Relaxed point defects in Ag2CdSiTeSe3 (P1)

Each is one defect in a periodic cell, named by the atoms that it adds and removes. Nearby atoms may have rearranged, and its site needn't be the most stable one. Unless it was free, the lattice is the bulk crystal's, which may come from another functional.

One Se vacancy (Ag12Cd6Se17Si6Te6, charge +2), loosely relaxed in r2SCAN:
47
Lattice="-3.0583 9.1921 5.703 3.013 -9.2929 5.8446 12.195 0.0171 -0.0486" pbc="T T T"
Se 4.317 -1.666 1.224
Te 1.406 1.723 1.304
Te 7.483 1.743 1.256
Se 10.315 -1.592 1.352
Cd 2.848 -0.157 2.849
Ag 6.008 -2.708 2.885
Ag -0.29 3.426 2.921
Ag 11.983 -2.676 3.021
Cd 8.885 -0.005 3.008
Ag 6.495 2.885 3.52
Se 11.013 -5.063 4.096
Se 4.866 -4.96 4.233
Se 10.97 1.281 4.204
Se 4.751 1.139 4.305
Se 1.325 4.633 4.56
Se 7.669 4.824 4.612
Se 1.421 -1.464 4.655
Se 7.455 -1.548 4.657
Si 5.599 -6.902 5.078
Ag 10.025 -3.03 5.238
Si 12.177 -6.236 5.7
Si 6.06 -0.102 5.745
Si 0.051 0.018 5.722
Ag 9.364 2.688 5.722
Si -0.047 6.079 5.678
Si 6.151 6.124 5.688
Ag 3.208 2.656 5.784
Ag 3.376 8.618 5.753
Ag 9.244 8.735 5.768
Ag 3.279 -3.569 5.86
Se 7.3 1.411 6.938
Se 13.381 -4.74 6.963
Te 4.474 4.781 7.015
Te 10.634 -1.246 7.127
Se 1.236 1.468 7.078
Te 10.515 4.855 7.087
Te 4.411 -1.404 7.204
Cd 5.875 2.967 8.59
Cd 12.068 -3.103 8.655
Ag 8.924 0.388 8.655
Cd -0.316 3.011 8.705
Ag 2.845 0.431 8.843
Cd 5.694 -2.748 9.271
Se 8.033 -1.893 9.97
Se 1.771 -1.841 10.104
Se 10.517 1.502 10.344
Se 4.591 1.504 10.426

One Se vacancy (Ag12Cd6Se17Si6Te6, charge -2), relaxed in r2SCAN:
47
Lattice="-3.0583 9.1921 5.703 3.013 -9.2929 5.8446 12.195 0.0171 -0.0486" pbc="T T T"
Ag 0.113 -0.074 0.126
Te 1.752 1.894 1.214
Se 4.333 -1.646 1.282
Se 10.51 -1.525 1.417
Te 7.445 1.902 1.448
Ag 0.043 3.351 2.848
Cd 2.949 -0.002 2.882
Ag 5.886 -2.909 3.013
Cd 8.969 0.049 2.955
Ag 11.941 -2.988 3.119
Ag 5.733 3.572 3.145
Se 11.013 1.328 4.184
Se 4.74 -4.917 4.285
Se 4.762 1.286 4.417
Se 1.42 4.928 4.386
Se 1.416 -1.444 4.535
Se 7.464 -1.436 4.524
Se 10.599 -4.809 4.596
Se 7.534 4.887 4.638
Si 6.418 -6.086 5.485
Ag 3.035 3.027 5.629
Si 0.002 6.153 5.648
Si 6.103 -0.067 5.719
Si 0.027 -0.026 5.693
Ag 9.391 2.709 5.73
Si 6.165 6.339 5.74
Si 12.079 -6.112 5.785
Ag 3.165 -3.318 5.815
Ag 8.335 -4.838 6.392
Te 10.601 -1.475 6.879
Se 1.344 1.324 7.013
Se 7.461 1.357 6.963
Se 13.45 -4.764 7.058
Te -1.568 4.771 7.129
Te 4.625 4.857 7.102
Te 4.954 -1.724 7.247
Ag 2.89 -0.32 8.397
Cd 6.958 -3.682 8.524
Ag 9.071 0.016 8.634
Cd 6.025 2.9 8.586
Cd 12.002 -3.131 8.65
Cd -0.116 2.897 8.654
Se 4.291 1.385 9.883
Se 1.611 -1.815 10.2
Se 7.795 -1.664 10.299
Se 10.357 1.662 10.276
Ag 5.948 -0.106 11.469

One Se vacancy (Ag12Cd6Se17Si6Te6, charge +1, atomic moments summing to 0.6 μB), relaxed in r2SCAN:
47
Lattice="-3.0583 9.1921 5.703 3.013 -9.2929 5.8446 12.195 0.0171 -0.0486" pbc="T T T"
Ag 0.177 -0.376 0.246
Se 4.333 -1.693 1.244
Te 7.519 1.741 1.244
Se 10.331 -1.589 1.336
Te 1.513 1.778 1.402
Cd 2.842 -0.184 2.859
Ag -0.266 3.399 2.896
Ag 5.95 -2.801 2.956
Ag 11.99 -2.69 3.005
Cd 8.891 -0.014 2.984
Ag 6.506 2.871 3.501
Se 11.012 -5.068 4.093
Se 10.919 1.293 4.196
Se 4.872 -4.957 4.291
Se 4.779 1.113 4.303
Se 7.471 -1.555 4.642
Se 1.31 4.644 4.558
Se 7.64 4.837 4.591
Se 1.397 -1.474 4.665
Se 7.67 -7.614 4.783
Si 5.437 -7.116 4.91
Ag 10.042 -3.025 5.237
Ag 3.248 8.73 5.611
Si 12.198 -6.219 5.695
Si 6.09 -0.112 5.745
Si 0.04 0.051 5.692
Ag 3.235 2.671 5.746
Ag 9.318 2.697 5.723
Si -0.056 6.079 5.697
Si 6.136 6.138 5.691
Ag 3.283 -3.602 5.873
Se 13.378 -4.722 6.982
Se 7.302 1.405 6.965
Se 1.244 1.488 7.001
Te 4.479 4.785 7.022
Te 10.645 -1.224 7.123
Te 10.519 4.826 7.09
Te 4.436 -1.427 7.175
Cd 5.829 2.938 8.624
Cd 12.071 -3.079 8.662
Ag 8.949 0.403 8.684
Cd -0.217 3.05 8.712
Ag 2.839 0.328 8.788
Cd 5.671 -2.727 9.286
Se 8.011 -1.867 9.986
Se 1.742 -1.832 10.157
Se 10.556 1.539 10.344

One Se vacancy (Ag12Cd6Se17Si6Te6, charge -1, atomic moments summing to 0.6 μB), loosely relaxed in r2SCAN:
47
Lattice="-3.0583 9.1921 5.703 3.013 -9.2929 5.8446 12.195 0.0171 -0.0486" pbc="T T T"
Ag 0.062 -0.109 0.079
Se 4.366 -1.643 1.271
Te 1.694 1.834 1.259
Se 10.485 -1.568 1.383
Te 7.477 1.869 1.436
Cd 2.965 -0.057 2.904
Ag 0.005 3.343 2.878
Ag 5.918 -2.874 3.016
Cd 9.006 0.02 2.977
Ag 11.95 -2.978 3.102
Ag 5.71 3.525 3.098
Se 11.008 1.329 4.213
Se 4.783 -4.88 4.343
Se 1.446 4.93 4.345
Se 4.731 1.302 4.431
Se 10.6 -4.787 4.608
Se 1.408 -1.452 4.556
Se 7.469 -1.424 4.553
Se 7.487 4.845 4.551
Si 6.303 -6.155 5.571
Ag 2.978 3.033 5.648
Si 0.042 6.159 5.631
Si 0.033 -0.021 5.715
Si 6.121 -0.021 5.718
Ag 9.379 2.778 5.712
Si 6.143 6.29 5.713
Si 12.09 -6.108 5.781
Ag 3.188 -3.285 5.867
Ag 8.31 -4.914 6.318
Te 10.602 -1.463 6.889
Se 1.351 1.332 7.042
Se 7.479 1.385 6.964
Se 13.464 -4.766 7.051
Te -1.522 4.788 7.127
Te 4.602 4.841 7.098
Te 4.951 -1.651 7.284
Cd 6.902 -3.632 8.372
Ag 2.897 -0.259 8.48
Cd 12.025 -3.125 8.626
Ag 9.065 0.019 8.64
Cd 6.051 2.938 8.566
Cd -0.095 2.917 8.68
Se 4.329 1.45 9.962
Se 1.622 -1.824 10.202
Se 7.783 -1.741 10.223
Se 10.36 1.671 10.262
Ag 6.02 -0.145 11.469

One Te vacancy (Ag12Cd6Se18Si6Te5, charge +2), relaxed in r2SCAN:
47
Lattice="-3.0583 9.1921 5.703 3.013 -9.2929 5.8446 12.195 0.0171 -0.0486" pbc="T T T"
Se 4.274 -1.414 1.092
Se 10.344 -1.71 1.266
Te 7.618 1.703 1.31
Ag 5.823 -2.616 2.811
Ag 5.984 3.317 2.847
Ag 11.89 -2.932 2.946
Cd 8.941 -0.152 2.941
Cd 3.326 -0.681 3.447
Ag -0.645 3.467 3.387
Se 10.975 1.106 4.168
Se 4.721 -4.74 4.321
Se 4.888 1.249 4.283
Se 10.928 -4.971 4.362
Se 7.49 4.587 4.53
Se 1.333 4.675 4.547
Se 1.254 -1.656 4.646
Se 7.424 -1.547 4.594
Si 6.425 -5.678 5.376
Ag 9.468 2.753 5.58
Si 6.102 6.032 5.634
Si -0.004 6.175 5.642
Ag 3.275 2.736 5.732
Ag 3.498 8.741 5.711
Si 12.255 -6.233 5.77
Ag 9.383 -3.375 5.771
Si 0.008 -0.08 5.761
Si 6.187 -0.004 5.751
Ag 3.161 -3.255 5.925
Se 1.298 1.405 6.943
Se 7.519 1.393 6.99
Se 13.519 -4.809 7.072
Se 7.359 -4.647 7.099
Te -1.567 4.828 7.097
Te 4.486 4.771 7.113
Te 10.627 -1.36 7.187
Te 4.527 -1.227 7.218
Cd -0.156 2.922 8.566
Cd 6.034 2.919 8.577
Cd 12.03 -3.271 8.718
Cd 5.797 -3.143 8.777
Ag 8.993 0.215 8.847
Ag 2.788 0.345 8.793
Se 7.918 -2.012 9.963
Se 1.757 -1.83 10.028
Se 10.644 1.59 10.331
Se 4.355 1.68 10.383
Ag 11.891 -0.725 11.078

One Te vacancy (Ag12Cd6Se18Si6Te5, charge -2), loosely relaxed in r2SCAN:
47
Lattice="-3.0583 9.1921 5.703 3.013 -9.2929 5.8446 12.195 0.0171 -0.0486" pbc="T T T"
Se 4.124 -1.488 1.296
Se 10.45 -1.888 1.411
Te 7.707 1.701 1.354
Cd 1.539 1.335 1.556
Ag 5.796 -2.739 2.841
Cd 9.101 -0.166 2.931
Ag 12.281 -2.923 3.147
Ag -0.178 3.009 3.074
Ag 5.841 3.068 3.063
Se 4.745 1.001 4.214
Se 10.999 -4.946 4.376
Se 4.889 -4.782 4.415
Se 1.553 -1.208 4.429
Se 1.366 4.701 4.437
Se 7.466 -1.529 4.525
Se 10.838 1.197 4.463
Se 7.445 4.644 4.477
Ag 3.06 -3.189 5.595
Si 0.078 6.2 5.645
Si 6.128 -0.04 5.665
Ag 3.326 2.592 5.722
Si 6.092 6.038 5.701
Si 12.308 -6.248 5.764
Ag 9.297 -3.372 5.76
Si 0.141 -0.101 5.756
Ag 9.216 2.836 5.791
Ag 9.111 8.821 5.807
Ag 3.028 8.919 5.755
Si 6.061 -6.206 5.941
Se 7.441 1.298 7.049
Se 13.657 -4.883 7.066
Se 7.545 -4.781 7.126
Se 1.352 1.368 7.07
Te 4.479 4.684 7.12
Te -1.457 4.766 7.091
Te 10.757 -1.459 7.15
Te 4.631 -1.43 7.171
Cd 6.089 -3.265 8.708
Cd 12.168 -3.329 8.704
Cd 6.017 2.895 8.68
Cd 0.05 3.033 8.732
Ag 2.981 0.145 8.76
Ag 9.052 0.052 8.763
Se 7.829 -1.858 10.227
Se 1.675 -1.822 10.151
Se 4.433 1.625 10.347
Se 10.624 1.557 10.264

One Te vacancy (Ag12Cd6Se18Si6Te5, charge +1, atomic moments summing to 0.5 μB), relaxed in r2SCAN:
47
Lattice="-3.0583 9.1921 5.703 3.013 -9.2929 5.8446 12.195 0.0171 -0.0486" pbc="T T T"
Se 4.261 -1.419 1.108
Se 10.349 -1.698 1.277
Te 7.642 1.756 1.362
Ag 5.815 -2.623 2.827
Ag 11.934 -2.935 2.927
Cd 8.949 -0.139 2.946
Ag 5.91 3.374 2.857
Ag -0.646 3.496 3.38
Cd 3.386 -0.77 3.515
Se 11.008 1.112 4.148
Se 4.845 -4.78 4.253
Se 4.892 1.244 4.281
Se 10.943 -4.953 4.364
Se 7.461 4.638 4.519
Se 1.345 4.701 4.525
Se 7.438 -1.54 4.589
Se 1.255 -1.669 4.683
Ag 9.454 2.734 5.551
Si 6.072 6.077 5.634
Si 0 6.182 5.631
Ag 3.344 8.967 5.592
Si 6.11 -6.074 5.7
Si 6.192 -0.004 5.749
Si 12.263 -6.212 5.778
Ag 9.368 -3.396 5.794
Ag 3.274 -3.345 5.793
Si 0.022 -0.062 5.769
Ag 3.283 2.72 5.754
Se 13.552 -4.779 7.05
Se 7.367 -4.686 7.037
Se 1.287 1.422 6.97
Se 7.489 1.432 6.981
Te -1.565 4.804 7.063
Te 4.484 4.785 7.111
Te 10.626 -1.352 7.177
Te 4.551 -1.285 7.191
Cd 5.986 2.945 8.634
Cd 12.043 -3.259 8.707
Cd 5.898 -3.22 8.71
Cd -0.086 3.012 8.661
Ag 8.969 0.228 8.809
Ag 2.844 0.324 8.752
Se 7.859 -1.922 10.02
Se 1.748 -1.814 10.031
Se 4.419 1.624 10.335
Se 10.623 1.601 10.314
Ag 11.882 -0.699 11.078

One Te vacancy (Ag12Cd6Se18Si6Te5, charge -1, atomic moments summing to 0.5 μB), relaxed in r2SCAN:
47
Lattice="-3.0583 9.1921 5.703 3.013 -9.2929 5.8446 12.195 0.0171 -0.0486" pbc="T T T"
Se 4.114 -1.501 1.339
Cd 1.381 1.563 1.323
Se 10.478 -1.879 1.432
Te 7.677 1.699 1.371
Ag 5.875 -2.707 2.809
Cd 9.064 -0.18 2.937
Ag 5.835 3.073 3.125
Ag -0.271 3.155 3.148
Ag 12.293 -2.956 3.188
Se 4.794 0.954 4.211
Se 10.992 -4.973 4.4
Se 4.85 -4.753 4.401
Se 1.572 -1.18 4.36
Se 10.886 1.184 4.376
Se 1.385 4.693 4.501
Se 7.475 4.651 4.477
Se 7.495 -1.558 4.573
Ag 3.019 -3.132 5.619
Ag 9.041 8.766 5.641
Si 0.163 -0.105 5.716
Si 6.152 -0.059 5.699
Ag 3.422 2.549 5.739
Si 6.133 6.043 5.705
Si 0.075 6.183 5.683
Si 12.296 -6.267 5.793
Si 6.052 -6.136 5.831
Ag 9.276 -3.427 5.796
Ag 9.25 2.777 5.764
Ag 3.107 8.798 5.872
Se 1.36 1.381 7.03
Se 13.643 -4.854 7.051
Te 10.773 -1.458 7.111
Se 7.454 1.296 7.076
Te -1.488 4.746 7.089
Te 4.513 4.687 7.114
Se 7.461 -4.845 7.163
Te 4.626 -1.429 7.195
Cd 12.169 -3.294 8.714
Ag 2.957 0.174 8.738
Cd 6.001 2.874 8.715
Cd 0.033 3.012 8.692
Cd 6.056 -3.245 8.759
Ag 9.088 0.045 8.758
Se 7.868 -1.871 10.219
Se 1.718 -1.818 10.15
Se 10.642 1.556 10.286
Se 4.378 1.6 10.398

One Ag vacancy (Ag11Cd6Se18Si6Te6, charge -1), relaxed in r2SCAN:
47
Lattice="-3.0583 9.1921 5.703 3.013 -9.2929 5.8446 12.195 0.0171 -0.0486" pbc="T T T"
Se 10.51 -1.597 1.136
Te 1.456 1.608 1.129
Se 4.383 -1.703 1.27
Te 7.617 1.762 1.335
Cd 2.895 -0.068 2.828
Cd 9.103 -0.124 2.832
Ag -0.059 3.176 2.825
Ag 11.985 -2.84 2.898
Ag 5.923 3.285 2.934
Ag 5.944 -2.904 2.997
Se 10.873 -4.836 4.345
Se 4.787 1.237 4.282
Se 10.903 1.278 4.29
Se 4.799 -4.891 4.373
Se 1.358 -1.453 4.535
Se 7.479 -1.434 4.521
Se 1.386 4.636 4.482
Se 7.461 4.698 4.494
Si 0.04 6.105 5.629
Si 12.182 -6.141 5.727
Si 0.016 -0.033 5.728
Si 6.108 -0.026 5.688
Ag 3.141 2.75 5.719
Ag 9.266 2.811 5.724
Si 6.138 6.152 5.677
Ag 3.173 8.939 5.691
Si 6.087 -6.198 5.782
Ag 3.123 -3.381 5.797
Ag 9.233 -3.32 5.79
Se 7.391 1.373 6.997
Se 7.375 -4.775 7.061
Se 13.449 -4.755 7.07
Te 4.547 -1.385 7.142
Se 1.293 1.347 7.064
Te -1.494 4.749 7.139
Te 4.555 4.749 7.075
Te 10.667 -1.371 7.158
Cd 5.968 -3.224 8.735
Cd -0.139 2.893 8.748
Cd 5.992 2.94 8.668
Cd 12.129 -3.165 8.796
Ag 2.837 0.089 8.811
Ag 8.979 0.198 8.758
Se 7.834 -1.874 10.097
Se 1.707 -1.834 10.263
Se 4.406 1.59 10.297
Se 10.478 1.587 10.363

One Cd vacancy (Ag12Cd5Se18Si6Te6, charge -2), loosely relaxed in r2SCAN:
47
Lattice="-3.0583 9.1921 5.703 3.013 -9.2929 5.8446 12.195 0.0171 -0.0486" pbc="T T T"
Se 4.349 -1.656 1.272
Se 10.453 -1.657 1.275
Te 1.527 1.718 1.333
Te 7.583 1.748 1.314
Ag 5.857 3.402 2.809
Cd 2.98 -0.067 2.94
Cd 9.026 -0.066 2.901
Ag 5.925 -2.912 2.977
Ag 12.037 -2.898 2.987
Ag -0.046 3.332 3.009
Se 4.778 1.347 4.335
Se 10.932 1.279 4.264
Se 4.786 -4.932 4.35
Se 10.848 -4.862 4.395
Se 1.479 4.916 4.352
Se 7.426 -1.401 4.511
Se 7.479 4.69 4.466
Se 1.395 -1.476 4.586
Ag 2.991 2.975 5.616
Si 0.073 6.086 5.625
Si 6.116 6.173 5.597
Ag 3.273 8.839 5.601
Si 12.187 -6.171 5.739
Si 0.017 -0.045 5.722
Si 6.031 -0.017 5.731
Ag 9.25 2.806 5.697
Ag -2.943 8.924 5.735
Si 6.15 -6.186 5.757
Ag 9.089 -3.449 5.886
Ag 3.284 -3.293 5.91
Se 13.504 -4.794 7.031
Se 1.323 1.332 7.029
Se 7.415 1.37 6.999
Se 7.152 -4.711 7.128
Te 10.619 -1.382 7.103
Te -1.514 4.752 7.119
Te 4.61 4.769 7.101
Te 4.873 -1.534 7.319
Ag 2.99 -0.03 8.583
Cd 12.076 -3.216 8.688
Cd -0.096 2.892 8.683
Cd 5.992 2.899 8.666
Ag 8.819 0.027 8.835
Se 7.744 -2.078 10.009
Se 1.705 -1.869 10.15
Se 4.379 1.529 10.27
Se 10.438 1.571 10.251

One Cd vacancy (Ag12Cd5Se18Si6Te6, charge -1, atomic moments summing to 0.7 μB), loosely relaxed in r2SCAN:
47
Lattice="-3.0583 9.1921 5.703 3.013 -9.2929 5.8446 12.195 0.0171 -0.0486" pbc="T T T"
Se 10.448 -1.662 1.277
Se 4.369 -1.649 1.25
Te 1.546 1.736 1.334
Te 7.57 1.741 1.335
Ag 5.822 3.404 2.801
Cd 3 -0.073 2.917
Cd 9.028 -0.078 2.933
Ag 5.913 -2.918 2.968
Ag 12.065 -2.906 2.952
Ag -0.041 3.308 3.032
Se 10.939 1.267 4.278
Se 1.485 4.956 4.296
Se 4.754 -4.914 4.353
Se 10.887 -4.877 4.37
Se 4.755 1.343 4.375
Se 7.409 -1.438 4.539
Se 7.464 4.664 4.468
Se 1.408 -1.48 4.563
Ag 2.953 3.054 5.626
Si 0.088 6.091 5.616
Si 6.115 6.163 5.599
Ag 3.323 8.82 5.615
Si 6.134 -6.158 5.743
Si 0.031 -0.062 5.727
Si 6.064 0.002 5.715
Ag 9.236 2.803 5.684
Si 12.191 -6.183 5.752
Ag 9.196 -3.441 5.848
Ag -2.933 8.93 5.751
Ag 3.201 -3.292 5.861
Se 1.356 1.332 7.017
Se 7.419 1.355 7.021
Se 13.499 -4.817 7.058
Se 7.192 -4.65 7.067
Te 10.632 -1.368 7.124
Te -1.494 4.737 7.096
Te 4.608 4.776 7.111
Te 4.786 -1.536 7.295
Cd 12.053 -3.244 8.687
Ag 2.916 0.012 8.682
Cd -0.11 2.868 8.69
Cd 5.999 2.908 8.671
Ag 8.817 0.03 8.86
Se 7.751 -2.092 9.993
Se 1.694 -1.883 10.145
Se 4.388 1.544 10.286
Se 10.441 1.548 10.273

One Si vacancy (Ag12Cd6Se18Si5Te6, charge -4), loosely relaxed in r2SCAN:
47
Lattice="-3.0583 9.1921 5.703 3.013 -9.2929 5.8446 12.195 0.0171 -0.0486" pbc="T T T"
Ag 0.191 -0.256 0.301
Te 1.719 1.775 1.128
Se 4.339 -1.646 1.234
Se 10.456 -1.672 1.328
Te 7.621 1.788 1.369
Cd 2.764 -0.016 2.828
Ag 0.059 3.083 2.806
Cd 8.998 -0.073 2.926
Ag 5.873 3.46 2.91
Ag 12.065 -2.938 3.022
Ag 5.626 -3.011 3.052
Se 4.799 1.264 4.267
Se 10.927 1.25 4.27
Se 4.839 -5.013 4.421
Se 10.844 -4.884 4.387
Se 1.38 4.735 4.435
Se 7.395 -1.5 4.469
Se 7.487 4.733 4.536
Se 1.388 -1.478 4.619
Ag 3.21 -3.458 5.59
Si 6.077 -0.055 5.644
Si 0.044 6.151 5.617
Si 12.192 -6.155 5.746
Si 0.036 -0.022 5.748
Ag 9.245 2.737 5.66
Ag 3.173 2.813 5.737
Si 6.105 6.125 5.722
Ag 9.184 -3.478 6.061
Se 7.397 1.337 6.941
Te -1.577 4.766 7.005
Se 7.295 -4.854 7.054
Se 13.514 -4.79 7.052
Te 4.57 -1.446 7.097
Te 10.658 -1.39 7.125
Se 1.265 1.384 7.059
Te 4.578 4.772 7.194
Cd 6.195 -3.248 8.664
Cd 12.119 -3.236 8.713
Ag 3.047 0.209 8.709
Ag 8.958 0.16 8.736
Cd 5.93 2.735 8.734
Cd -0.066 3.147 8.749
Se 1.741 -1.835 10.099
Se 7.847 -1.8 10.226
Se 10.475 1.64 10.257
Se 4.409 1.57 10.356
Ag 6.045 -0.197 11.285

One Si vacancy (Ag12Cd6Se18Si5Te6, charge -3, atomic moments summing to 0.7 μB), loosely relaxed in r2SCAN:
47
Lattice="-3.0583 9.1921 5.703 3.013 -9.2929 5.8446 12.195 0.0171 -0.0486" pbc="T T T"
Ag 0.225 -0.276 0.261
Te 1.705 1.799 1.117
Se 4.328 -1.661 1.243
Se 10.471 -1.661 1.323
Te 7.621 1.795 1.374
Cd 2.8 -0.001 2.825
Ag 0.018 3.13 2.824
Cd 8.99 -0.09 2.923
Ag 5.876 3.48 2.89
Ag 12.069 -2.944 3.016
Ag 5.665 -2.998 3.051
Se 10.927 1.257 4.249
Se 4.81 1.28 4.261
Se 4.848 -4.983 4.444
Se 10.844 -4.904 4.375
Se 1.4 4.734 4.428
Se 7.398 -1.484 4.502
Se 7.49 4.729 4.538
Se 1.396 -1.463 4.592
Ag 3.207 -3.419 5.607
Si 0.039 6.132 5.612
Si 12.199 -6.171 5.732
Si 0.036 -0.019 5.729
Si 6.075 -0.03 5.658
Ag 9.246 2.719 5.688
Ag 3.181 2.826 5.716
Si 6.123 6.134 5.718
Ag 9.216 -3.498 6.05
Se 7.303 -4.868 7.011
Se 13.514 -4.786 7.032
Se 1.264 1.406 7.033
Se 7.348 1.374 6.99
Te -1.566 4.751 7.016
Te 4.585 -1.451 7.126
Te 10.655 -1.382 7.108
Te 4.57 4.787 7.187
Ag 2.972 0.18 8.641
Cd 6.23 -3.276 8.661
Cd 12.103 -3.236 8.7
Ag 8.955 0.166 8.722
Cd 5.853 2.787 8.796
Cd -0.045 3.137 8.766
Se 1.736 -1.854 10.093
Se 7.846 -1.798 10.224
Se 10.486 1.622 10.255
Se 4.335 1.435 10.359
Ag 6.085 -0.227 11.422

One interstitial Se atom (Ag12Cd6Se19Si6Te6, charge -2), loosely relaxed in r2SCAN:
49
Lattice="-3.0583 9.1921 5.703 3.013 -9.2929 5.8446 12.195 0.0171 -0.0486" pbc="T T T"
Te 1.311 1.446 1.159
Se 4.233 -1.732 1.382
Se 10.296 -1.698 1.378
Te 7.511 1.835 1.357
Se 3.567 3.441 2.473
Cd 2.842 0.015 2.947
Ag -0.001 3.138 2.9
Cd 8.983 0.093 2.987
Ag 5.768 -2.939 3.193
Ag 11.902 -2.731 3.158
Se 11.216 -5.251 3.999
Se 4.684 1.307 4.423
Se 10.864 1.365 4.427
Se 7.361 -1.269 4.518
Se 7.268 4.645 4.484
Se 1.305 4.801 4.45
Se 4.711 -4.983 4.553
Se 1.359 -1.417 4.703
Ag 2.947 2.941 5.645
Si 12.243 -6.373 5.7
Se 7.827 -4.236 5.696
Ag 10.378 -3.514 5.693
Si 5.976 0.029 5.739
Si -0.041 6.029 5.718
Si 5.99 6.111 5.707
Ag 9.147 8.568 5.689
Si 0.005 0.033 5.823
Ag 2.997 8.943 5.811
Ag 9.173 2.774 5.939
Si 6.267 -6.074 6.026
Ag 3.174 -3.385 5.966
Se 13.446 -4.906 7.029
Se 7.205 1.431 7.117
Te 10.636 -1.337 7.193
Se 1.285 1.392 7.153
Te 4.424 4.779 7.165
Te 10.563 4.809 7.215
Te 4.661 -1.474 7.311
Ag 9.15 -5.064 7.907
Cd 6.671 -3.246 8.107
Cd 11.964 -3.388 8.687
Ag 8.761 0.139 8.732
Cd -0.196 2.897 8.838
Ag 2.785 0.03 8.855
Cd 5.761 2.988 8.879
Se 1.632 -2.044 10.102
Se 7.697 -1.847 10.209
Se 10.495 1.312 10.315
Se 4.284 1.477 10.441

One interstitial Se atom (Ag12Cd6Se19Si6Te6, charge -1, atomic moments summing to 0.7 μB), loosely relaxed in r2SCAN:
49
Lattice="-3.0583 9.1921 5.703 3.013 -9.2929 5.8446 12.195 0.0171 -0.0486" pbc="T T T"
Ag 6.108 -0.218 0.122
Te 1.292 1.45 1.177
Se 4.279 -1.706 1.378
Se 10.269 -1.719 1.402
Te 7.501 1.869 1.377
Se 3.45 3.283 2.337
Ag -0.02 3.157 2.94
Cd 2.851 -0.046 2.954
Cd 8.961 0.102 2.982
Ag 11.925 -2.749 3.127
Ag 5.824 -2.913 3.16
Se 11.224 -5.255 4.021
Se 4.74 1.274 4.371
Se 10.878 1.33 4.404
Se 4.706 -4.946 4.501
Se 7.4 -1.303 4.528
Se 7.275 4.655 4.475
Se 1.332 4.806 4.47
Se 1.36 -1.446 4.696
Ag 10.297 -3.437 5.563
Ag 3.019 2.87 5.642
Ag 9.049 8.588 5.648
Si 12.254 -6.348 5.741
Si 6.003 0 5.732
Si -0.01 6.073 5.731
Si 5.98 6.094 5.724
Si 0.006 0.008 5.815
Si 6.271 -6.019 5.893
Se 7.763 -4.149 5.919
Ag 3.142 -3.385 5.948
Ag 9.206 2.763 5.897
Se 13.458 -4.886 7.067
Se 1.278 1.403 7.117
Se 7.271 1.382 7.095
Te 10.656 -1.365 7.206
Te 4.432 4.738 7.177
Te -1.626 4.803 7.217
Te 4.621 -1.459 7.279
Ag 9.057 -5.041 8.019
Cd 6.39 -3.33 8.365
Cd 12.036 -3.33 8.759
Ag 2.816 0.093 8.796
Ag 8.802 0.097 8.764
Cd -0.202 2.906 8.791
Cd 5.827 2.913 8.793
Se 1.678 -1.946 10.149
Se 7.689 -1.865 10.223
Se 10.524 1.342 10.335
Se 4.305 1.512 10.414

One interstitial Te atom (Ag12Cd6Se18Si6Te7, charge -2), loosely relaxed in r2SCAN:
49
Lattice="-3.0583 9.1921 5.703 3.013 -9.2929 5.8446 12.195 0.0171 -0.0486" pbc="T T T"
Se 4.324 -1.759 1.159
Te 1.524 1.843 1.305
Te 7.738 1.67 1.401
Ag 12.29 -1.943 2.098
Cd 9.774 -0.049 2.285
Se 9.689 -2.682 2.424
Ag 6.095 -2.978 2.857
Cd 2.824 -0.213 2.863
Ag 5.89 3.194 2.915
Ag -0.331 3.293 2.873
Se 4.709 1.141 4.184
Se 10.832 1.338 4.348
Se 10.729 -4.778 4.415
Se 4.77 -4.738 4.443
Se 7.406 -1.279 4.366
Se 1.207 -1.51 4.544
Se 1.433 4.419 4.457
Se 7.372 4.605 4.538
Si 0.1 5.92 5.527
Te 8.012 8.238 5.473
Ag 9.001 -3.122 5.595
Si 6.047 -0.073 5.648
Si 12.041 -6.072 5.692
Si 12.106 -0.021 5.695
Ag 3.041 2.433 5.664
Si 6.116 -6.055 5.784
Ag 9.105 2.806 5.763
Si 6.269 6.226 5.834
Ag -1.439 8.63 5.776
Ag 3.231 8.922 5.771
Ag 3.046 -3.345 5.954
Te 4.343 4.517 6.82
Se 7.252 1.361 7.016
Te -1.607 4.845 7.046
Se 7.401 -4.699 7.106
Se 13.284 -4.702 7.084
Te 10.516 -1.342 7.122
Se 1.194 1.31 7.117
Te 4.483 -1.313 7.205
Cd 5.881 3.092 8.623
Cd -0.093 3.137 8.671
Cd 5.894 -3.22 8.776
Ag 8.762 0.14 8.805
Cd 11.861 -3.12 8.857
Ag 2.746 0.27 8.957
Se 2.145 -2.281 9.625
Se 10.326 1.886 10.071
Se 7.774 -1.938 10.178
Se 4.402 1.671 10.374

One interstitial Te atom (Ag12Cd6Se18Si6Te7, charge -1, atomic moments summing to 0.6 μB), relaxed in r2SCAN:
49
Lattice="-3.0583 9.1921 5.703 3.013 -9.2929 5.8446 12.195 0.0171 -0.0486" pbc="T T T"
Se 4.336 -1.739 1.165
Te 1.591 1.821 1.311
Te 7.629 1.728 1.384
Ag 12.337 -1.915 2.142
Se 9.798 -2.734 2.343
Cd 9.278 -0.111 2.716
Ag 6.053 -2.955 2.854
Cd 2.877 -0.21 2.87
Ag -0.292 3.199 2.879
Ag 5.893 3.337 2.928
Se 4.798 1.156 4.138
Se 10.886 -4.849 4.333
Se 4.784 -4.769 4.423
Se 10.825 1.314 4.375
Se 1.418 4.446 4.439
Se 7.428 -1.391 4.457
Se 1.246 -1.499 4.559
Se 7.402 4.68 4.575
Si 0.111 5.951 5.54
Ag -1.711 8.775 5.541
Ag 9.21 -3.253 5.613
Si 6.067 -0.055 5.649
Ag 3.071 2.441 5.567
Si 12.101 -6.161 5.702
Si 12.132 -0.024 5.709
Ag 3.173 8.966 5.724
Si 6.152 -6.065 5.763
Ag 9.165 2.84 5.801
Si 6.115 6.179 5.807
Te 7.778 8.452 5.809
Ag 3.084 -3.374 5.934
Te 4.318 4.519 6.835
Se 7.283 1.38 6.989
Se 13.355 -4.78 7.064
Se 7.407 -4.657 7.06
Se 1.219 1.353 7.072
Te -1.591 4.886 7.07
Te 10.565 -1.365 7.16
Te 4.474 -1.3 7.169
Cd 5.921 3.097 8.612
Cd 5.86 -3.22 8.724
Cd -0.086 3.122 8.659
Cd 11.918 -3.214 8.783
Ag 8.741 0.106 8.76
Ag 2.771 0.3 8.886
Se 2.102 -2.243 9.662
Se 10.382 1.76 10.061
Se 7.717 -1.924 10.155
Se 4.43 1.673 10.327
